Relaxed crystal structures

Ga3IrS3 (Cm), relaxed in r2SCAN+rVV10:
{"group": "Cm", "cell": {"a": 6.765, "b": 7.508, "c": 5.625, "beta": 117.89}, "sites": [["Ir", "2a", 0, 0, 0], ["Ga", "2a", 0.609, 0, 0.887], ["Ga", "4b", 0.0561, 0.2119, 0.3434], ["S", "2a", 0.4193, 0, 0.1541], ["S", "4b", 0.9278, 0.2301, 0.6607]]}

Ga3IrSeS2 (Cm), relaxed in r2SCAN+rVV10:
{"group": "Cm", "cell": {"a": 6.888, "b": 7.653, "c": 5.654, "beta": 118.42}, "sites": [["Ir", "2a", 0, 0, 0], ["Ga", "2a", 0.6151, 0, 0.8802], ["Ga", "4b", 0.0644, 0.2046, 0.3506], ["Se", "2a", 0.4229, 0, 0.158], ["S", "4b", 0.9337, 0.2285, 0.6627]]}

Ga3IrTeS2 (Cm), relaxed in r2SCAN+rVV10:
{"group": "Cm", "cell": {"a": 7.078, "b": 7.925, "c": 5.692, "beta": 119.33}, "sites": [["Ir", "2a", 0, 0, 0], ["Ga", "2a", 0.6214, 0, 0.8683], ["Ga", "4b", 0.073, 0.1952, 0.3593], ["Te", "2a", 0.4241, 0, 0.1626], ["S", "4b", 0.9394, 0.2249, 0.665]]}
